Relaxed structures: I-42d AgInSe2(103) on P63/mmc CuScO2(10-10)

1 cell of AgInSe2(103) on 2 of CuScO2(10-10), with [010] along [1-210]; the film is strained by +4.8% and +4.2% in the plane and −5.1% along its normal. The learned potential PET-MAD placed the film on the substrate, for up to three pairs of terminations. DFT then relaxed up to 6 Å on each side of the interface, with the rest of the substrate held and the rest of the film rigid, and the same atoms of each slab alone.

The interface (14 Ag, 28 Cu, 14 In, 56 O, 28 Sc and 28 Se atoms), relaxed in r2SCAN+rVV10:
168
Lattice="-6.4243 0 0 -3.2121 -11.3781 0 0 0 53.76" pbc="T T F"
O -8.03 -10.354 6.575
O -4.818 -10.354 6.575
Cu -8.031 -8.539 6.616
Cu -4.819 -8.539 6.616
O -8.039 -6.723 6.584
O -4.827 -6.723 6.584
Sc -6.425 -11.173 7.449
Sc -3.213 -11.173 7.449
Sc -6.433 -5.898 7.451
Sc -3.221 -5.898 7.451
O -4.818 -4.671 8.304
O -1.606 -4.671 8.304
O -4.815 -1.02 8.306
O -1.603 -1.02 8.306
Cu -4.816 -2.846 8.446
Cu -1.604 -2.846 8.446
O -6.423 -10.36 9.31
O -3.211 -10.36 9.31
Cu -6.425 -8.534 9.314
Cu -3.212 -8.534 9.314
O -6.427 -6.707 9.313
O -3.215 -6.707 9.313
Sc -4.821 -5.634 10.184
Sc -1.608 -5.634 10.184
Sc -4.818 -0.054 10.183
Sc -1.606 -0.054 10.183
O -6.426 -4.66 11.12
O -3.213 -4.66 11.12
Cu -6.424 -2.844 11.089
Cu -3.212 -2.844 11.089
O -6.423 -1.028 11.119
O -3.211 -1.028 11.119
O -8.03 -10.358 12.021
O -4.818 -10.358 12.021
Cu -8.03 -8.534 12.021
Cu -4.818 -8.534 12.021
O -8.03 -6.709 12.021
O -4.818 -6.709 12.021
Sc -6.424 -5.689 12.949
Sc -3.212 -5.689 12.949
Sc -3.212 0 12.949
Sc 0 0 12.949
O -4.818 -4.669 13.876
O -1.606 -4.669 13.876
Cu -4.818 -2.845 13.876
Cu -1.606 -2.845 13.876
O -4.818 -1.02 13.876
O -1.606 -1.02 13.876
O -6.424 -10.358 14.803
O -3.212 -10.358 14.803
Cu -6.424 -8.534 14.803
Cu -3.212 -8.534 14.803
O -6.424 -6.709 14.803
O -3.212 -6.709 14.803
Sc -4.818 -5.689 15.73
Sc -1.606 -5.689 15.73
Sc -4.818 0 15.73
Sc -1.606 0 15.73
O -6.424 -4.669 16.658
O -3.212 -4.669 16.658
Cu -6.424 -2.845 16.658
Cu -3.212 -2.845 16.658
O -6.424 -1.02 16.658
O -3.212 -1.02 16.658
O -8.03 -10.358 17.585
O -4.818 -10.358 17.585
Cu -8.03 -8.534 17.585
Cu -4.818 -8.534 17.585
O -8.03 -6.709 17.585
O -4.818 -6.709 17.585
Sc -6.424 -5.689 18.512
Sc -3.212 -5.689 18.512
Sc -3.212 0 18.512
Sc 0 0 18.512
O -4.818 -4.669 19.44
O -1.606 -4.669 19.44
Cu -4.818 -2.845 19.44
Cu -1.606 -2.845 19.44
O -4.818 -1.02 19.44
O -1.606 -1.02 19.44
O -6.42 -6.748 20.319
O -3.215 -6.742 20.317
O -6.43 -10.386 20.391
O -3.212 -10.385 20.39
Cu -6.426 -8.567 20.378
Cu -3.212 -8.562 20.393
Sc -4.823 -5.745 21.248
Sc -4.815 -11.371 21.312
Sc -8.023 -5.757 21.261
Sc -4.828 -0.005 21.3
O -6.426 -4.737 22.18
O -3.211 -4.702 22.16
O -6.433 -1.07 22.242
O -3.213 -1.06 22.205
Cu -6.431 -2.908 22.273
Cu -3.209 -2.884 22.27
Cu -8.063 -8.602 23.034
Cu -4.787 -8.638 23.031
O -8.078 -6.781 23.05
O -4.768 -6.817 23.041
O -4.824 -10.452 23.224
O -8.037 -10.421 23.209
Sc -6.371 -5.818 24.002
Sc -3.238 -5.633 23.958
Sc -3.254 -0.218 24.043
Sc -6.389 -0.172 24.093
O -4.832 -4.788 24.772
Cu -4.825 -2.959 24.843
Cu -1.678 -2.921 24.769
O -1.615 -4.779 24.91
O -4.818 -1.127 24.858
O -1.647 -1.065 25.103
Se -6.615 -7.628 26.033
In -7.505 -5.396 26.943
Se -3.118 -10.319 27.22
Se -6.202 -3.192 27.26
In -1.299 -1.123 27.265
Ag -4.712 -8.258 27.693
Se -3.176 -6.066 28.318
Ag -4.222 -3.801 28.999
Se -3.137 -1.427 29.031
In -8.081 -10.84 29.356
Se -6.476 -8.839 29.806
In -7.986 -6.772 30.265
Se -6.417 -4.685 30.561
Ag -1.54 -2.562 30.954
Se -6.379 -0.357 31.338
Ag -4.697 -9.544 31.694
Se -3.234 -7.329 32.15
In -4.769 -5.202 32.487
Se -3.303 -3.044 32.904
In -4.773 -0.892 33.328
Se -6.444 -10.146 33.666
Ag -7.898 -7.931 34.116
Se -6.379 -5.734 34.477
Ag -1.485 -3.544 34.832
Se -6.446 -1.329 35.289
In -4.769 -10.58 35.626
Se -3.303 -8.422 36.042
In -4.773 -6.27 36.467
Se -3.232 -4.145 36.805
Ag -4.686 -1.931 37.255
Se -6.379 -11.112 37.615
Ag -7.909 -8.921 37.971
Se -6.446 -6.707 38.428
In -1.557 -4.58 38.765
Se -6.515 -2.422 39.181
In -1.561 -0.27 39.605
Se -3.232 -9.523 39.944
Ag -4.686 -7.308 40.394
Se -3.167 -5.112 40.754
Ag -4.697 -2.921 41.11
Se -3.234 -0.707 41.567
In -7.981 -9.957 41.904
Se -6.515 -7.799 42.32
In -1.65 -5.728 42.77
Se -6.397 -3.72 43.028
Ag -1.326 -1.472 43.472
Se -3.162 -10.568 43.927
Ag -4.949 -8.382 44.46
Se -3.207 -6.3 44.772
In -4.9 -4.273 45.12
Se -3.417 -2.024 45.189
In -7.518 -10.966 45.422
Ag -7.264 -6.896 46.102
Ag -1.517 -3.2 46.312
Se -6.231 -9.229 46.63
Se -6.23 -4.743 47.221

The strained slab of I-42d AgInSe2(103) alone (14 Ag, 14 In and 28 Se atoms), relaxed in r2SCAN+rVV10:
56
Lattice="-6.4243 0 0 -3.2121 -11.3781 0 0 0 35.84" pbc="T T F"
Se -5.916 -7.122 7.017
Se -6.447 -3.216 8.198
In -7.367 -5.651 8.333
Se -3.476 -10.45 9.18
Ag -5.649 -8.236 9.222
In -1.25 -1.396 9.466
Se -3.07 -6.2 9.702
Ag -4.74 -4.176 10.052
Se -3.469 -1.794 10.649
In -8.102 -10.921 10.972
Se -6.569 -8.879 11.51
In -8.092 -6.724 11.818
Se -6.453 -4.676 12.155
Ag -1.605 -2.487 12.51
Se -6.407 -0.361 12.971
Ag -4.724 -9.548 13.327
Se -3.261 -7.333 13.783
In -4.797 -5.206 14.121
Se -3.33 -3.048 14.537
In -4.801 -0.896 14.961
Se -6.472 -10.149 15.299
Ag -7.926 -7.935 15.749
Se -6.407 -5.738 16.11
Ag -1.512 -3.548 16.465
Se -6.474 -1.333 16.922
In -4.797 -10.584 17.259
Se -3.33 -8.426 17.675
In -4.801 -6.274 18.1
Se -3.26 -4.149 18.438
Ag -4.713 -1.935 18.888
Se -6.407 -11.116 19.248
Ag -7.937 -8.925 19.604
Se -6.474 -6.711 20.061
In -1.584 -4.583 20.398
Se -6.543 -2.426 20.814
In -1.589 -0.273 21.238
Se -3.26 -9.527 21.576
Ag -4.713 -7.312 22.027
Se -3.195 -5.116 22.387
Ag -4.724 -2.925 22.743
Se -3.261 -0.711 23.2
In -8.009 -9.961 23.537
Se -6.543 -7.803 23.953
In -1.677 -5.732 24.403
Se -6.425 -3.724 24.661
Ag -1.354 -1.476 25.105
Se -3.19 -10.572 25.56
Ag -4.977 -8.386 26.093
Se -3.235 -6.303 26.405
In -4.928 -4.277 26.753
Se -3.445 -2.028 26.822
In -7.546 -10.97 27.055
Ag -7.292 -6.9 27.735
Ag -1.545 -3.204 27.945
Se -6.259 -9.233 28.263
Se -6.258 -4.747 28.854

The interface (14 Ag, 28 Cu, 14 In, 56 O, 28 Sc and 28 Se atoms), relaxed in r2SCAN+rVV10:
168
Lattice="-6.4243 0 0 -3.2121 -11.3781 0 0 0 56" pbc="T T F"
O -8.03 -10.354 7.48
O -4.818 -10.354 7.48
Cu -8.031 -8.539 7.521
Cu -4.819 -8.539 7.521
O -8.039 -6.723 7.489
O -4.827 -6.723 7.489
Sc -6.425 -11.173 8.354
Sc -3.213 -11.173 8.354
Sc -6.433 -5.898 8.356
Sc -3.221 -5.898 8.356
O -4.818 -4.671 9.21
O -1.606 -4.671 9.21
O -4.815 -1.02 9.211
O -1.603 -1.02 9.211
Cu -4.816 -2.846 9.352
Cu -1.604 -2.846 9.352
O -6.423 -10.36 10.216
O -3.211 -10.36 10.216
Cu -6.425 -8.534 10.219
Cu -3.212 -8.534 10.219
O -6.427 -6.707 10.218
O -3.215 -6.707 10.218
Sc -4.821 -5.634 11.089
Sc -1.608 -5.634 11.089
Sc -4.818 -0.054 11.088
Sc -1.606 -0.054 11.088
O -6.426 -4.66 12.025
O -3.213 -4.66 12.025
Cu -6.424 -2.844 11.994
Cu -3.212 -2.844 11.994
O -6.423 -1.028 12.025
O -3.211 -1.028 12.025
O -8.03 -10.358 12.927
O -4.818 -10.358 12.927
Cu -8.03 -8.534 12.927
Cu -4.818 -8.534 12.927
O -8.03 -6.709 12.927
O -4.818 -6.709 12.927
Sc -6.424 -5.689 13.854
Sc -3.212 -5.689 13.854
Sc -3.212 0 13.854
Sc 0 0 13.854
O -4.818 -4.669 14.781
O -1.606 -4.669 14.781
Cu -4.818 -2.845 14.781
Cu -1.606 -2.845 14.781
O -4.818 -1.02 14.781
O -1.606 -1.02 14.781
O -6.424 -10.358 15.708
O -3.212 -10.358 15.708
Cu -6.424 -8.534 15.708
Cu -3.212 -8.534 15.708
O -6.424 -6.709 15.708
O -3.212 -6.709 15.708
Sc -4.818 -5.689 16.636
Sc -1.606 -5.689 16.636
Sc -4.818 0 16.636
Sc -1.606 0 16.636
O -6.424 -4.669 17.563
O -3.212 -4.669 17.563
Cu -6.424 -2.845 17.563
Cu -3.212 -2.845 17.563
O -6.424 -1.02 17.563
O -3.212 -1.02 17.563
O -8.03 -10.358 18.49
O -4.818 -10.358 18.49
Cu -8.03 -8.534 18.49
Cu -4.818 -8.534 18.49
O -8.03 -6.709 18.49
O -4.818 -6.709 18.49
Sc -6.424 -5.689 19.418
Sc -3.212 -5.689 19.418
Sc -3.212 0 19.418
Sc 0 0 19.418
O -4.818 -4.669 20.345
O -1.606 -4.669 20.345
Cu -4.818 -2.845 20.345
Cu -1.606 -2.845 20.345
O -4.818 -1.02 20.345
O -1.606 -1.02 20.345
O -6.413 -6.747 21.222
O -3.204 -6.75 21.223
O -6.429 -10.382 21.292
O -3.224 -10.38 21.291
Cu -6.437 -8.562 21.288
Cu -3.198 -8.564 21.261
Sc -8.039 -11.354 22.213
Sc -8.021 -5.757 22.159
Sc -4.803 -5.767 22.168
Sc -1.619 -0.001 22.196
O -6.406 -4.681 23.022
O -3.201 -4.705 23.042
Cu -6.407 -2.862 23.127
Cu -3.227 -2.88 23.126
O -3.229 -1.05 23.145
O -6.436 -1.036 23.128
Cu -7.971 -8.591 23.943
Cu -4.89 -8.576 24.022
O -7.969 -6.762 23.96
O -4.825 -6.763 24.005
O -8.044 -10.419 24.12
O -4.848 -10.399 24.097
Sc -6.416 -5.554 24.857
Sc -3.163 -5.617 24.906
Sc -3.208 -0.157 24.977
Sc -0.052 -0.176 24.961
O -4.801 -4.656 25.64
O -1.573 -4.673 25.648
Cu -4.87 -2.833 25.672
Cu -1.634 -2.842 25.862
O -1.625 -0.987 25.868
O -4.872 -0.991 26.06
Se -2.993 -7.738 26.774
Ag -5.021 -9.115 27.052
Ag -4.207 -5.545 27.897
Se -2.968 -3.25 28.068
In -4.557 -1.318 28.207
Se -6.67 -10.275 28.501
In -8.112 -8.092 28.968
Se -6.457 -6.056 29.227
Ag -1.303 -3.861 30.016
Se -6.386 -1.545 30.05
Ag -4.798 -10.799 30.378
Se -3.287 -8.655 30.923
In -4.831 -6.55 31.213
Se -3.365 -4.442 31.708
In -4.807 -2.3 32.04
Se -3.266 -0.176 32.378
Ag -7.932 -9.339 32.829
Se -6.414 -7.143 33.189
Ag -1.519 -4.952 33.545
Se -6.48 -2.738 34.002
In -1.591 -0.61 34.339
Se -3.337 -9.831 34.755
In -4.807 -7.678 35.179
Se -3.267 -5.554 35.517
Ag -4.72 -3.339 35.968
Se -3.201 -1.143 36.328
Ag -7.943 -10.33 36.684
Se -6.48 -8.116 37.141
In -8.015 -5.988 37.478
Se -6.549 -3.83 37.894
In -1.595 -1.678 38.318
Se -3.266 -10.932 38.656
Ag -4.72 -8.717 39.106
Se -3.201 -6.521 39.467
Ag -4.731 -4.33 39.823
Se -3.268 -2.115 40.279
In -8.015 -11.366 40.617
Se -6.549 -9.208 41.032
In -8.02 -7.056 41.457
Se -6.479 -4.931 41.795
Ag -1.508 -2.717 42.245
Se -6.414 -0.52 42.605
Ag -4.731 -9.708 42.962
Se -3.218 -7.554 43.451
In -4.875 -5.514 43.755
Se -3.356 -3.36 44.071
In -4.894 -1.321 44.605
Se -6.643 -10.464 44.838
Ag -7.87 -8.129 45.499
Se -6.251 -6.067 45.885
In -4.464 -10.827 46.094
Ag -2.508 -3.981 46.389
Se -6.698 -1.774 46.392
In -4.126 -6.629 47.249
Se -3.187 -9.05 47.38
Se -2.677 -5.151 48.573

The strained slab of I-42d AgInSe2(103) alone (14 Ag, 14 In and 28 Se atoms), relaxed in r2SCAN+rVV10:
56
Lattice="-6.4243 0 0 -3.2121 -11.3781 0 0 0 35.84" pbc="T T F"
Se -3.027 -7.481 7.016
Se -3.039 -2.986 7.61
Ag -4.743 -9.021 7.923
Ag -4.019 -5.33 8.106
In -4.319 -1.242 8.81
Se -6.654 -10.18 9.028
In -8.117 -7.926 9.119
Se -6.394 -5.921 9.447
Ag -1.703 -3.867 9.704
Se -6.393 -1.642 10.291
Ag -4.568 -10.739 10.737
Se -3.203 -8.496 11.197
In -4.859 -6.478 11.473
Se -3.296 -4.385 11.863
In -4.804 -2.309 12.307
Se -3.263 -0.184 12.645
Ag -7.928 -9.348 13.096
Se -6.41 -7.152 13.456
Ag -1.515 -4.961 13.812
Se -6.476 -2.746 14.268
In -1.587 -0.619 14.606
Se -3.333 -9.839 15.022
In -4.804 -7.687 15.446
Se -3.263 -5.562 15.784
Ag -4.716 -3.348 16.234
Se -3.198 -1.151 16.595
Ag -7.939 -10.338 16.951
Se -6.476 -8.124 17.407
In -8.012 -5.997 17.744
Se -6.545 -3.839 18.16
In -1.591 -1.686 18.585
Se -3.263 -10.94 18.923
Ag -4.716 -8.725 19.373
Se -3.198 -6.529 19.733
Ag -4.727 -4.338 20.09
Se -3.264 -2.124 20.546
In -8.012 -11.374 20.883
Se -6.545 -9.216 21.299
In -8.016 -7.064 21.724
Se -6.475 -4.94 22.062
Ag -1.504 -2.725 22.512
Se -6.41 -0.529 22.872
Ag -4.727 -9.716 23.228
Se -3.215 -7.562 23.718
In -4.871 -5.522 24.022
Se -3.353 -3.369 24.338
In -4.891 -1.329 24.872
Se -6.639 -10.472 25.105
Ag -7.866 -8.137 25.766
Se -6.247 -6.076 26.152
In -4.46 -10.835 26.361
Ag -2.504 -3.99 26.656
Se -6.694 -1.782 26.659
In -4.122 -6.637 27.516
Se -3.183 -9.059 27.647
Se -2.673 -5.16 28.84
